Relaxed structures from a DFT study of interstitial H in amorphous Sn-Zn oxide (Sn:Zn = 1:1)

They can include metastable forms and reference structures, such as a clean host or a free molecule. Learned potentials proposed many of the starting structures, and made any amorphous part.

A periodic cell (HO93Sn31Zn31, charge +1), relaxed in r2SCAN:
156
Lattice="12.3916 0 0 0 12.3916 0 0 0 12.3916" pbc="T T T"
Sn 7.637 8.617 0.026
Sn 3.915 8.978 0
O 8.907 4.579 0.15
O 2.269 5.419 0.368
O 12.125 7.009 0.436
O 3.81 11.075 0.506
Zn 4.247 5.457 0.61
Sn 7.894 12.108 0.751
O 5.752 8.982 0.91
O 8.568 10.17 0.862
O 7.732 1.843 0.982
Sn 12.216 2.727 0.969
Zn 1.012 9.594 1.032
O 0.76 11.51 1.048
O 1.797 2.186 1.129
Zn 5.911 2.623 1.297
O 7.306 6.99 1.253
O 10.396 2.132 1.402
Zn 10.336 9.975 1.579
O 2.738 8.815 1.703
O 4.476 1.405 1.849
Sn 8.154 5.276 1.903
O 10.021 6.19 1.909
O 6.382 11.665 1.917
O 6.337 4.413 1.951
Zn 1.65 4.86 2.12
O 4.383 6.484 2.35
O 11.941 9.065 2.261
Sn 4.467 11.757 2.253
Zn 11.73 7.013 2.476
O 8.914 12.351 2.598
O 12.356 3.858 2.682
Sn 6.026 7.82 2.673
Sn 8.892 1.97 2.804
Zn 0.81 12.127 2.77
Sn 2.866 1.982 2.984
O 1.232 6.532 3.015
O 3.115 3.971 3.08
O 7.514 9.046 3.126
O 2.752 12.262 3.142
O 8.816 3.937 3.236
Sn 2.857 7.696 3.374
Zn 5.254 4.989 3.464
O 6.953 1.691 3.745
Zn 7.017 12.1 3.746
O 0.988 1.569 3.828
O 4.572 8.604 3.825
O 10.107 10.086 3.797
O 6.654 6.405 4.056
O 10.378 1.692 4.224
O 5.098 11.308 4.166
Sn 11.995 9.41 4.307
O 12.237 11.456 4.258
Sn 12.005 2.949 4.523
O 1.651 9.067 4.545
Zn 10.249 12.103 4.495
O 11.663 7.346 4.573
O 3.835 1.8 4.809
Sn 8.4 9.578 4.751
Zn 0.804 6.107 4.975
Zn 8.786 4.22 5.122
Zn 3.057 4.359 5.067
O 2.861 6.479 5.113
O 5.04 4.126 5.191
Sn 5.834 2.276 5.332
Zn 5.119 9.696 5.273
O 8.052 11.468 5.26
Zn 3.803 12.286 5.287
Zn 0.867 0.253 5.45
O 1.09 4.164 5.442
O 10.748 4.224 5.558
O 6.803 8.865 5.847
O 8.679 6.012 5.906
Zn 10.345 6.991 5.895
O 7.623 3.006 6.069
Sn 6.926 6.888 6.069
O 9.583 8.815 6.19
O 2.253 11.599 6.22
O 5.572 0.464 6.323
O 0.027 1.785 6.334
O 12.146 9.597 6.417
Sn 1.777 9.647 6.561
O 10.682 11.894 6.568
O 3.803 9.13 6.67
O 5.23 6.248 6.8
Zn 7.09 11.72 7.01
Sn 3.359 6.932 7.072
Zn 1.415 3.091 7.27
O 1.514 7.685 7.299
O 2.9 4.902 7.432
Zn 4.859 4.449 7.471
Sn 10.472 10.108 7.523
O 9.751 2.359 7.552
Sn 10.643 4.21 7.566
O 11.054 6.204 7.618
O 5.641 2.761 7.665
Sn 11.161 0.999 7.771
Zn 4.582 1.168 7.91
Sn 7.702 2.625 8.05
O 8.591 10.746 8.048
O 2.675 1.79 8.169
O 7.354 7.24 8.162
O 6.109 10.193 8.233
O 8.74 4.569 8.355
O 7.438 0.674 8.485
O 12.233 3.508 8.491
Zn 9.25 6.582 8.588
Zn 0.195 6.922 8.623
O 2.142 10.181 8.564
Sn 4.211 9.824 8.699
O 9.698 8.457 8.846
O 4.197 7.739 8.862
Sn 7.664 9.113 8.897
O 4.12 11.924 8.865
O 0.273 0.603 9.014
Sn 2.214 0.107 9.277
O 11.462 10.383 9.286
O 10.197 0.288 9.441
Zn 2.73 4.749 9.457
O 4.664 4.977 9.498
H 2.137 2.589 9.729
O 1.459 6.075 9.84
O 7.254 2.937 10.022
Sn 8.328 12.082 10
Sn 5.509 6.742 10.09
Zn 1.034 9.553 10.062
O 10.043 5.838 10.349
O 12.194 7.999 10.255
O 1.931 3.25 10.421
Zn 11.994 3.219 10.434
O 9.965 2.988 10.487
Sn 8.583 4.428 10.489
O 8.551 10.093 10.545
O 6.762 8.278 10.593
Zn 5.682 3.803 10.728
Sn 10.494 9.066 10.651
O 4.373 9.955 10.682
O 1.218 11.421 10.75
O 6.896 5.497 10.836
Sn 11.634 12.115 10.831
O 3.231 0.784 11.066
Zn 4.823 11.876 11.116
O 6.738 12.104 11.344
O 12.133 1.517 11.646
Sn 1.302 6.763 11.658
O 4.346 7.04 11.724
O 1.94 8.702 11.692
O 9.325 0.18 11.762
Zn 3.017 2.598 11.971
O 9.515 7.882 11.991
O 11.197 10.428 11.966
Zn 9.444 2.13 12.099
O 11.917 4.321 12.144
O 4.652 3.589 12.307
Sn 10.521 5.921 12.33
Zn 2.144 12.204 12.39

A periodic cell (HO93Sn31Zn31, charge +1), relaxed in HSE06:
156
Lattice="12.3916 0 0 0 12.3916 0 0 0 12.3916" pbc="T T T"
Sn 7.64 8.597 0.032
Sn 3.92 8.974 0.009
O 8.9 4.589 0.131
O 2.261 5.442 0.377
O 12.122 6.994 0.422
O 3.822 11.059 0.531
Zn 4.235 5.468 0.616
Sn 7.883 12.113 0.749
O 8.549 10.168 0.839
O 5.759 8.95 0.905
O 7.725 1.843 1
Sn 12.208 2.727 0.971
O 1.78 2.203 1.14
Zn 1.013 9.573 1.057
O 0.772 11.485 1.057
Zn 5.906 2.64 1.295
O 7.334 6.994 1.281
O 10.396 2.138 1.405
Zn 10.298 9.979 1.625
O 2.739 8.777 1.693
O 4.464 1.419 1.854
Sn 8.169 5.261 1.883
O 10.025 6.172 1.884
O 6.375 11.678 1.911
O 6.356 4.423 1.967
Zn 1.644 4.854 2.127
O 11.925 9.057 2.268
Sn 4.472 11.785 2.255
O 4.396 6.482 2.363
Zn 11.729 7.01 2.472
O 8.91 12.354 2.58
O 12.351 3.834 2.69
Sn 6.034 7.821 2.679
Sn 8.893 1.965 2.799
Zn 0.821 12.123 2.774
Sn 2.858 1.985 2.993
O 1.24 6.531 3.021
O 3.096 3.96 3.097
O 7.509 9.05 3.141
O 2.759 12.278 3.131
O 8.81 3.93 3.227
Sn 2.865 7.685 3.372
Zn 5.288 5.007 3.489
Zn 7.016 12.104 3.741
O 0.992 1.565 3.844
O 6.971 1.692 3.768
O 4.567 8.611 3.799
O 10.106 10.071 3.799
O 6.639 6.439 4.082
O 10.382 1.689 4.208
O 5.09 11.311 4.154
O 12.228 11.437 4.245
Sn 11.995 9.397 4.311
Sn 12.006 2.937 4.527
O 1.645 9.048 4.546
Zn 10.245 12.1 4.5
O 11.663 7.342 4.571
O 3.854 1.796 4.796
Sn 8.402 9.579 4.756
Zn 0.818 6.109 4.976
Zn 8.779 4.212 5.121
Zn 3.059 4.364 5.074
O 2.873 6.487 5.112
O 5.048 4.109 5.197
O 8.061 11.463 5.245
Sn 5.841 2.27 5.337
Zn 5.115 9.683 5.257
Zn 3.798 12.289 5.273
Zn 0.844 0.229 5.455
O 1.082 4.149 5.452
O 10.742 4.192 5.57
O 6.81 8.873 5.843
O 8.666 6.011 5.898
Zn 10.342 6.979 5.892
O 7.62 2.995 6.086
Sn 6.935 6.907 6.08
O 9.594 8.812 6.172
O 2.248 11.574 6.194
O 5.58 0.474 6.327
O 0.002 1.766 6.341
O 12.15 9.595 6.409
Sn 1.78 9.634 6.557
O 10.686 11.882 6.576
O 3.802 9.126 6.67
O 5.243 6.262 6.79
Zn 7.107 11.727 7.01
Sn 3.378 6.943 7.066
Zn 1.377 3.057 7.274
O 1.534 7.682 7.298
O 2.919 4.934 7.429
Zn 4.872 4.461 7.474
Sn 10.469 10.095 7.514
O 9.753 2.351 7.577
Sn 10.638 4.2 7.567
O 11.052 6.188 7.617
O 5.647 2.764 7.681
Sn 11.144 0.979 7.777
Zn 4.579 1.169 7.908
O 8.588 10.723 8.011
Sn 7.702 2.621 8.056
O 7.372 7.266 8.15
O 2.665 1.779 8.175
O 6.099 10.19 8.253
O 8.751 4.56 8.352
O 7.466 0.674 8.498
O 12.22 3.52 8.497
Zn 9.257 6.589 8.589
Zn 0.195 6.927 8.627
O 2.152 10.165 8.553
Sn 4.205 9.824 8.704
O 9.696 8.467 8.847
O 4.223 7.749 8.854
Sn 7.666 9.126 8.894
O 4.099 11.921 8.868
O 0.268 0.6 9.005
Sn 2.213 0.122 9.293
O 11.457 10.383 9.257
Zn 2.729 4.78 9.45
O 10.196 0.276 9.453
O 4.669 5.013 9.5
H 2.182 2.604 9.713
O 1.451 6.091 9.861
O 7.254 2.958 10.01
Sn 8.326 12.092 10.019
Sn 5.511 6.763 10.1
Zn 1.037 9.553 10.056
O 12.183 8.02 10.254
Zn 11.972 3.211 10.438
O 1.972 3.256 10.407
O 10.035 5.836 10.354
O 9.948 2.994 10.493
Sn 8.582 4.434 10.478
O 8.553 10.118 10.511
O 6.778 8.283 10.597
Sn 10.49 9.089 10.637
Zn 5.68 3.832 10.718
O 4.356 9.948 10.688
O 1.215 11.427 10.731
O 6.906 5.515 10.809
Sn 11.644 12.118 10.812
O 3.222 0.773 11.073
Zn 4.822 11.861 11.115
O 6.733 12.113 11.347
O 12.12 1.508 11.65
Sn 1.306 6.776 11.667
O 4.354 7.052 11.724
O 1.947 8.696 11.694
O 9.291 0.195 11.766
O 11.176 10.464 11.927
Zn 3.016 2.596 11.977
O 9.515 7.898 11.969
Zn 9.438 2.134 12.107
O 11.901 4.309 12.153
O 4.658 3.598 12.303
Sn 10.522 5.92 12.316
Zn 2.15 12.164 12.387

A periodic cell (HO93Sn31Zn31, charge -1), relaxed in r2SCAN:
156
Lattice="12.3916 0 0 0 12.3916 0 0 0 12.3916" pbc="T T T"
Zn 2.166 12.156 0.036
O 8.915 4.595 0.122
O 2.256 5.393 0.351
O 12.198 6.984 0.418
Zn 4.228 5.475 0.619
O 3.813 11.029 0.57
Sn 7.889 12.146 0.847
O 5.788 8.971 0.859
O 8.572 10.196 0.863
Sn 12.193 2.737 0.999
Zn 0.991 9.546 1.004
O 7.733 1.876 1.056
O 0.789 11.464 1.083
O 1.768 2.203 1.184
O 7.324 6.978 1.19
Zn 5.904 2.625 1.316
O 10.361 2.183 1.424
Zn 10.329 9.901 1.539
O 2.693 8.685 1.625
O 4.498 1.395 1.916
Sn 8.183 5.284 1.88
O 10.071 6.156 1.892
O 6.374 4.413 1.963
O 6.409 11.607 2.033
Zn 1.648 4.858 2.133
O 11.929 9.02 2.233
O 4.417 6.476 2.332
Sn 4.485 11.745 2.299
Zn 11.787 6.955 2.486
Sn 6.061 7.822 2.633
O 8.933 12.39 2.65
O 12.346 3.861 2.706
Sn 8.88 2.01 2.837
Zn 0.821 12.104 2.802
Sn 2.861 1.973 3.018
O 3.123 3.959 3.077
O 1.263 6.495 3.083
O 7.636 8.936 3.052
O 2.753 12.257 3.155
O 8.829 3.977 3.256
Sn 2.893 7.67 3.349
Zn 5.278 4.986 3.466
O 4.579 8.705 3.683
O 10.103 10.099 3.733
O 6.95 1.716 3.799
Zn 6.973 12.142 3.835
O 0.988 1.562 3.88
O 6.612 6.417 4.064
O 10.373 1.714 4.247
O 5.074 11.305 4.226
Sn 11.958 9.392 4.277
O 12.221 11.446 4.27
Zn 10.23 12.101 4.448
O 11.654 7.336 4.541
O 1.622 9.023 4.472
Sn 12.008 2.963 4.556
Sn 8.406 9.566 4.702
O 3.827 1.788 4.839
Zn 8.787 4.219 5.144
Zn 3.063 4.375 5.062
O 3.024 6.461 5.071
O 5.039 4.128 5.185
Zn 0.886 6.249 5.154
O 8.079 11.455 5.24
Zn 5.082 9.649 5.287
Zn 3.756 12.273 5.308
Sn 5.812 2.29 5.382
O 1.092 4.196 5.443
Zn 0.828 0.232 5.526
O 10.743 4.234 5.582
O 6.796 8.826 5.718
O 8.662 6.003 5.902
Zn 10.342 6.954 5.857
O 7.613 3.029 6.089
Sn 6.917 6.881 6.08
O 9.614 8.785 6.092
O 2.224 11.496 6.165
O 5.58 0.443 6.321
O 12.359 1.779 6.372
O 12.133 9.549 6.385
Sn 1.754 9.541 6.494
O 3.733 8.98 6.562
O 10.682 11.844 6.563
O 5.284 6.186 6.918
O 1.411 7.43 7.036
Zn 7.107 11.723 7.001
Sn 3.389 6.904 7.078
Zn 1.381 3.159 7.224
O 2.901 4.887 7.43
Sn 10.456 10.036 7.509
O 9.766 2.397 7.587
Sn 10.652 4.24 7.596
Zn 4.811 4.394 7.571
O 11.023 6.234 7.609
O 5.619 2.713 7.665
Sn 11.062 0.942 7.788
Zn 4.542 1.065 7.87
O 2.705 1.877 7.932
O 5.905 10.071 7.901
O 8.549 10.637 7.91
Sn 7.697 2.644 8.06
O 7.398 7.341 8.119
O 7.528 0.708 8.423
O 8.72 4.591 8.358
O 12.31 3.73 8.501
O 2.116 9.799 8.481
Zn 9.232 6.641 8.564
Zn 0.241 6.856 8.601
Sn 4.1 9.916 8.71
O 9.764 8.486 8.805
O 4.163 7.754 8.86
Sn 7.535 9.219 8.906
O 3.895 12.033 9.01
O 0.14 0.873 9.115
O 11.533 10.4 9.252
O 10.085 0.168 9.442
Zn 2.585 4.444 9.452
Sn 2.164 0.894 9.611
O 4.546 4.916 9.578
H 6.765 11.049 9.61
O 1.524 5.995 9.821
O 7.249 2.942 10.042
Zn 1.024 9.706 10.047
Sn 5.423 6.722 10.076
Sn 8.161 12.049 10.085
O 12.257 7.975 10.219
O 10.024 5.872 10.338
O 1.858 2.892 10.399
Zn 12.073 3.144 10.407
O 9.989 3.001 10.461
Sn 8.588 4.44 10.479
O 6.711 8.263 10.568
Sn 10.543 9.032 10.616
O 8.635 9.97 10.596
O 4.428 9.982 10.681
O 1.264 11.648 10.674
Zn 5.673 3.799 10.757
O 6.864 5.503 10.77
Sn 11.6 12.122 10.797
Zn 4.825 11.907 11.137
O 3.357 0.88 11.328
Sn 1.367 6.799 11.598
O 1.95 8.773 11.627
O 6.666 12.302 11.586
O 12.031 1.484 11.734
O 4.277 7.048 11.716
O 9.28 0.166 11.785
O 11.273 10.405 11.923
O 9.597 7.883 12.041
Zn 9.506 2.101 12.07
Zn 2.959 2.735 12.053
O 11.914 4.295 12.134
Sn 10.569 5.92 12.31
O 4.655 3.625 12.357
Sn 7.689 8.639 12.353
Sn 3.928 8.994 12.381

A periodic cell (HO93Sn31Zn31, charge -1), relaxed in HSE06:
156
Lattice="12.3916 0 0 0 12.3916 0 0 0 12.3916" pbc="T T T"
Sn 3.915 8.991 0.015
Zn 2.183 12.1 0.016
O 8.912 4.619 0.099
O 2.24 5.427 0.362
O 12.184 6.99 0.405
Zn 4.21 5.484 0.625
O 3.823 11.011 0.604
O 5.793 8.94 0.85
O 8.54 10.187 0.839
Sn 7.863 12.157 0.843
Sn 12.186 2.75 1.001
Zn 0.915 9.529 0.997
O 7.708 1.861 1.088
O 0.805 11.447 1.076
O 1.747 2.229 1.194
O 7.362 6.996 1.217
Zn 5.898 2.641 1.323
O 10.36 2.193 1.413
O 2.656 8.666 1.617
Zn 10.134 9.847 1.792
O 4.483 1.41 1.924
Sn 8.194 5.271 1.854
O 10.069 6.148 1.871
O 6.386 4.433 1.966
O 6.399 11.611 2.037
Zn 1.64 4.857 2.143
O 4.427 6.487 2.336
O 11.858 9.021 2.259
Sn 4.485 11.773 2.305
Zn 11.778 6.954 2.491
Sn 6.085 7.838 2.633
O 8.934 12.38 2.631
O 12.335 3.847 2.715
Sn 8.879 2 2.816
Zn 0.831 12.096 2.789
Sn 2.851 1.979 3.028
O 3.104 3.952 3.087
O 1.266 6.502 3.087
O 7.665 8.94 3.098
O 2.755 12.277 3.147
O 8.818 3.966 3.233
Sn 2.902 7.666 3.335
Zn 5.305 5.014 3.481
O 4.578 8.717 3.638
O 6.968 1.715 3.826
O 10.093 10.089 3.817
Zn 6.97 12.147 3.835
O 0.988 1.563 3.885
O 6.59 6.46 4.084
O 10.375 1.716 4.22
O 5.059 11.311 4.219
O 12.218 11.429 4.247
Sn 11.977 9.382 4.294
O 1.628 9.009 4.478
Zn 10.235 12.113 4.47
Sn 12.01 2.952 4.557
O 11.659 7.337 4.551
O 3.84 1.793 4.83
Sn 8.385 9.568 4.769
Zn 8.789 4.205 5.127
Zn 3.069 4.379 5.065
Zn 0.903 6.252 5.149
O 3.031 6.473 5.065
O 5.048 4.118 5.178
O 8.064 11.455 5.247
Zn 5.062 9.636 5.257
Zn 3.752 12.285 5.303
Sn 5.819 2.291 5.388
O 1.09 4.179 5.447
Zn 0.813 0.208 5.517
O 10.743 4.206 5.588
O 6.774 8.824 5.737
O 8.651 5.999 5.866
Zn 10.337 6.94 5.855
O 7.612 3.032 6.098
Sn 6.926 6.885 6.088
O 9.613 8.77 6.113
O 2.221 11.48 6.148
O 5.584 0.458 6.326
O 12.342 1.757 6.367
O 12.147 9.555 6.376
Sn 1.77 9.534 6.497
O 3.74 8.971 6.557
O 10.684 11.84 6.569
O 5.295 6.196 6.911
O 1.435 7.439 7.046
Zn 7.121 11.748 7.021
Sn 3.405 6.911 7.069
Zn 1.36 3.125 7.217
O 2.917 4.912 7.429
Sn 10.464 10.03 7.502
O 9.774 2.389 7.591
Sn 10.652 4.226 7.592
Zn 4.82 4.407 7.58
O 11.025 6.214 7.603
O 5.631 2.724 7.67
Sn 11.054 0.932 7.794
Zn 4.551 1.072 7.878
O 2.704 1.865 7.938
O 8.554 10.613 7.884
O 5.914 10.054 7.96
Sn 7.706 2.653 8.057
O 7.439 7.348 8.094
O 7.566 0.727 8.429
O 8.737 4.579 8.351
O 12.306 3.726 8.489
O 2.144 9.796 8.476
Zn 9.258 6.644 8.574
Zn 0.242 6.857 8.604
Sn 4.112 9.905 8.739
O 9.773 8.496 8.813
O 4.181 7.749 8.855
Sn 7.56 9.205 8.893
O 3.91 12.031 9.021
O 0.146 0.877 9.101
O 11.55 10.4 9.191
O 10.095 0.158 9.453
Zn 2.584 4.464 9.454
Sn 2.177 0.901 9.613
O 4.545 4.934 9.587
H 6.776 11.101 9.581
O 1.497 5.987 9.85
O 7.255 2.965 10.026
Zn 1.021 9.699 10.03
Sn 5.41 6.73 10.095
Sn 8.159 12.05 10.095
O 12.246 7.987 10.214
O 10.023 5.863 10.338
O 1.872 2.884 10.395
O 9.996 3.022 10.436
Zn 12.084 3.161 10.404
Sn 8.591 4.441 10.47
O 6.712 8.26 10.55
Sn 10.544 9.057 10.608
O 8.624 9.969 10.577
O 1.289 11.664 10.637
O 6.87 5.517 10.741
O 4.407 9.971 10.705
Sn 11.643 12.122 10.749
Zn 5.678 3.818 10.755
Zn 4.826 11.901 11.12
O 3.353 0.871 11.329
Sn 1.357 6.812 11.605
O 1.948 8.762 11.623
O 6.652 12.299 11.591
O 11.982 1.482 11.732
O 4.28 7.06 11.724
O 9.235 0.159 11.783
O 11.324 10.434 11.828
Zn 9.619 2.046 12.018
O 9.584 7.884 12.002
Zn 2.965 2.712 12.064
O 11.9 4.298 12.144
Sn 10.561 5.933 12.295
Sn 7.685 8.624 12.325
O 4.653 3.634 12.353

A periodic cell (HO93Sn31Zn31, charge -1), relaxed in r2SCAN:
156
Lattice="12.3916 0 0 0 12.3916 0 0 0 12.3916" pbc="T T T"
Sn 3.915 8.976 0.003
Zn 2.131 12.165 0.029
O 8.934 4.599 0.157
O 2.259 5.412 0.377
O 12.185 7.025 0.44
O 3.766 11.022 0.525
Zn 4.234 5.462 0.635
Sn 7.884 12.14 0.735
O 8.56 10.2 0.842
O 5.762 8.967 0.893
O 7.709 1.863 0.986
Sn 12.18 2.73 1.007
Zn 1.019 9.546 1.06
O 0.766 11.457 1.088
O 1.759 2.211 1.184
Zn 5.895 2.629 1.342
O 7.359 7.016 1.26
O 10.346 2.17 1.426
Zn 10.314 9.94 1.57
O 2.721 8.709 1.678
O 4.454 1.417 1.882
O 6.378 4.428 1.944
Sn 8.189 5.286 1.917
O 10.064 6.19 1.927
O 6.364 11.677 1.867
Zn 1.629 4.847 2.142
Sn 4.454 11.773 2.218
O 11.925 9.049 2.256
O 4.42 6.459 2.354
Zn 11.777 6.988 2.51
O 8.899 12.359 2.582
O 12.321 3.859 2.713
Sn 6.044 7.828 2.661
Sn 8.847 1.976 2.824
Zn 0.789 12.117 2.803
Sn 2.835 1.978 3.017
O 3.087 3.957 3.097
O 1.238 6.495 3.078
O 7.48 9.112 3.122
O 2.735 12.248 3.132
O 8.806 3.945 3.271
Sn 2.879 7.64 3.373
Zn 5.323 4.988 3.477
O 6.896 1.663 3.716
Zn 6.988 12.071 3.719
O 4.571 8.602 3.789
O 10.088 10.061 3.766
O 0.964 1.55 3.869
O 6.695 6.44 4.047
O 5.085 11.253 4.086
O 10.347 1.695 4.235
Sn 11.97 9.403 4.305
O 12.197 11.451 4.279
Sn 11.991 2.956 4.55
O 1.632 9.019 4.507
Zn 10.201 12.103 4.487
O 11.656 7.352 4.568
O 3.801 1.736 4.822
Sn 8.392 9.579 4.753
O 5.075 4.076 5.127
Zn 3.107 4.361 5.092
Zn 0.868 6.209 5.144
O 2.966 6.443 5.089
Zn 8.765 4.149 5.185
O 8.102 11.493 5.213
Zn 3.733 12.191 5.192
Zn 5.1 9.675 5.264
Sn 5.78 2.2 5.356
O 1.099 4.184 5.448
Zn 0.822 0.232 5.537
O 10.741 4.231 5.572
O 6.797 8.875 5.848
O 8.677 5.979 5.893
Zn 10.336 6.965 5.873
O 7.634 2.841 6.027
Sn 6.944 6.884 6.088
O 2.218 11.487 6.15
O 5.535 0.264 6.233
O 9.584 8.805 6.171
O 12.346 1.792 6.348
O 12.133 9.565 6.417
Sn 1.771 9.542 6.529
O 3.805 9.068 6.639
O 10.678 11.884 6.579
O 5.254 6.212 6.772
Zn 7.121 11.765 6.981
Sn 3.405 6.88 7.084
O 1.46 7.463 7.073
Zn 1.419 3.159 7.211
O 2.99 4.858 7.444
O 5.445 2.524 7.489
Sn 10.459 10.095 7.526
O 9.724 2.455 7.625
Sn 10.715 4.259 7.59
Zn 4.983 4.406 7.626
O 11.107 6.273 7.587
Zn 4.431 0.911 7.751
Sn 11.054 1.027 7.77
O 2.63 1.787 7.883
Sn 7.518 2.758 8.044
H 6.723 4.456 8.007
O 8.539 10.722 7.983
O 7.397 7.294 8.126
O 6.021 10.254 8.286
O 7.441 0.737 8.441
O 8.925 4.7 8.424
O 12.359 3.716 8.496
O 2.115 9.774 8.519
Zn 9.309 6.639 8.585
Zn 0.27 6.898 8.619
Sn 4.113 9.865 8.726
O 4.231 7.716 8.854
O 9.704 8.507 8.855
Sn 7.597 9.146 8.897
O 3.855 11.982 9.027
O 0.132 0.868 9.108
O 11.495 10.412 9.27
O 10.125 0.227 9.412
Zn 2.619 4.461 9.446
Sn 2.141 0.898 9.607
O 4.569 4.896 9.632
O 1.528 6.004 9.836
Sn 8.253 12.135 9.99
O 7.327 2.903 10.113
Sn 5.463 6.691 10.111
Zn 1.032 9.705 10.085
O 12.243 8.015 10.234
O 1.878 2.907 10.387
Zn 12.114 3.178 10.425
O 10.083 5.919 10.416
O 10.066 3.03 10.52
Sn 8.657 4.453 10.477
O 8.506 10.127 10.518
O 6.764 8.228 10.589
Sn 10.527 9.071 10.64
O 4.419 9.928 10.695
O 1.243 11.638 10.675
Zn 5.741 3.788 10.801
O 6.912 5.485 10.808
Sn 11.604 12.161 10.796
Zn 4.778 11.887 11.026
O 3.34 0.875 11.318
O 6.692 12.138 11.333
Sn 1.347 6.785 11.621
O 9.287 0.224 11.739
O 12.095 1.489 11.742
O 4.31 7.038 11.74
O 1.939 8.752 11.674
O 11.204 10.466 11.927
O 9.561 7.953 12.038
Zn 9.443 2.166 12.096
Zn 2.967 2.73 12.052
O 11.956 4.322 12.179
O 4.658 3.621 12.365
Sn 10.581 5.92 12.359
Sn 7.648 8.636 12.389

A periodic cell (HO93Sn31Zn31, charge -1), relaxed in HSE06:
156
Lattice="12.3916 0 0 0 12.3916 0 0 0 12.3916" pbc="T T T"
Sn 7.646 8.604 0.006
Sn 3.917 8.969 0.015
Zn 2.141 12.107 0.009
O 8.929 4.601 0.135
O 2.252 5.448 0.383
O 12.175 7.019 0.429
Zn 4.224 5.477 0.633
O 3.778 10.998 0.557
Sn 7.87 12.146 0.733
O 8.539 10.194 0.809
O 5.77 8.931 0.896
O 7.703 1.861 1.009
Sn 12.175 2.732 1.01
Zn 0.99 9.521 1.071
O 0.785 11.431 1.091
O 1.747 2.24 1.199
Zn 5.891 2.643 1.341
O 7.382 7.009 1.289
O 10.35 2.176 1.434
O 2.706 8.67 1.663
Zn 10.193 9.93 1.734
O 4.445 1.428 1.886
Sn 8.202 5.261 1.89
O 10.063 6.171 1.899
O 6.359 11.681 1.865
O 6.392 4.436 1.959
Zn 1.626 4.842 2.145
Sn 4.458 11.795 2.22
O 11.884 9.045 2.272
O 4.432 6.46 2.364
Zn 11.773 6.986 2.509
O 8.899 12.353 2.557
O 12.317 3.838 2.723
Sn 6.058 7.826 2.674
Sn 8.85 1.964 2.82
Zn 0.8 12.107 2.799
Sn 2.828 1.981 3.023
O 3.072 3.947 3.109
O 1.246 6.495 3.081
O 7.515 9.084 3.139
O 2.742 12.265 3.123
O 8.798 3.933 3.259
Sn 2.888 7.631 3.366
Zn 5.35 5.004 3.5
O 6.914 1.66 3.738
Zn 6.985 12.075 3.716
O 4.566 8.617 3.752
O 10.083 10.051 3.803
O 0.966 1.547 3.878
O 6.664 6.469 4.084
O 5.077 11.254 4.077
O 10.35 1.691 4.221
Sn 11.979 9.389 4.314
O 12.193 11.431 4.264
O 1.631 9 4.511
Zn 10.203 12.107 4.522
Sn 11.993 2.944 4.553
O 11.658 7.347 4.567
O 3.818 1.735 4.809
Sn 8.384 9.577 4.783
O 5.077 4.06 5.132
Zn 3.107 4.366 5.092
Zn 0.88 6.206 5.134
O 2.974 6.452 5.091
Zn 8.759 4.143 5.178
Zn 5.088 9.657 5.25
O 8.106 11.489 5.198
Zn 3.728 12.196 5.174
Sn 5.785 2.195 5.362
Zn 0.804 0.209 5.536
O 1.093 4.17 5.453
O 10.737 4.203 5.582
O 6.791 8.871 5.843
O 8.662 5.978 5.882
Zn 10.334 6.95 5.87
O 7.631 2.83 6.039
Sn 6.947 6.892 6.107
O 2.216 11.467 6.128
O 5.542 0.273 6.23
O 9.598 8.794 6.16
O 12.329 1.776 6.348
O 12.143 9.568 6.404
Sn 1.779 9.533 6.527
O 3.803 9.057 6.638
O 10.691 11.885 6.59
O 5.261 6.219 6.781
Zn 7.13 11.777 6.982
Sn 3.416 6.885 7.083
O 1.481 7.472 7.086
Zn 1.394 3.137 7.214
O 2.993 4.88 7.449
O 5.45 2.52 7.495
Sn 10.46 10.088 7.512
O 9.726 2.453 7.642
Sn 10.711 4.255 7.588
Zn 4.981 4.405 7.619
O 11.109 6.261 7.584
Zn 4.424 0.908 7.745
Sn 11.045 1.026 7.779
O 2.618 1.768 7.887
O 8.539 10.685 7.91
Sn 7.511 2.754 8.045
H 6.756 4.448 8.009
O 7.408 7.322 8.121
O 6.014 10.244 8.302
O 8.943 4.709 8.424
O 7.463 0.737 8.456
O 12.344 3.714 8.493
O 2.133 9.774 8.509
Zn 9.319 6.651 8.594
Zn 0.268 6.907 8.625
Sn 4.117 9.86 8.74
O 4.25 7.722 8.849
O 9.701 8.52 8.863
Sn 7.607 9.166 8.89
O 3.858 11.979 9.032
O 0.127 0.891 9.109
O 11.5 10.411 9.22
O 10.126 0.219 9.418
Zn 2.626 4.49 9.457
Sn 2.145 0.907 9.613
O 4.581 4.928 9.627
O 1.504 6.007 9.863
Sn 8.253 12.167 10.017
O 7.332 2.918 10.103
Sn 5.476 6.712 10.11
Zn 1.025 9.709 10.065
O 12.231 8.039 10.236
O 1.903 2.903 10.38
Zn 12.11 3.175 10.428
O 10.082 5.911 10.424
O 10.061 3.038 10.527
Sn 8.661 4.454 10.459
O 8.507 10.179 10.467
O 6.782 8.245 10.59
Sn 10.523 9.108 10.628
O 1.248 11.654 10.644
O 4.4 9.924 10.708
Zn 5.746 3.819 10.79
O 6.93 5.505 10.776
Sn 11.623 12.179 10.77
Zn 4.782 11.883 11.008
O 3.332 0.858 11.319
O 6.687 12.159 11.339
Sn 1.34 6.803 11.629
O 9.254 0.249 11.748
O 4.336 7.05 11.736
O 1.947 8.744 11.667
O 12.087 1.487 11.75
O 11.21 10.514 11.858
O 9.547 7.967 11.998
Zn 9.447 2.176 12.108
Zn 2.976 2.706 12.061
O 11.945 4.316 12.193
Sn 10.584 5.915 12.346
O 4.662 3.63 12.357
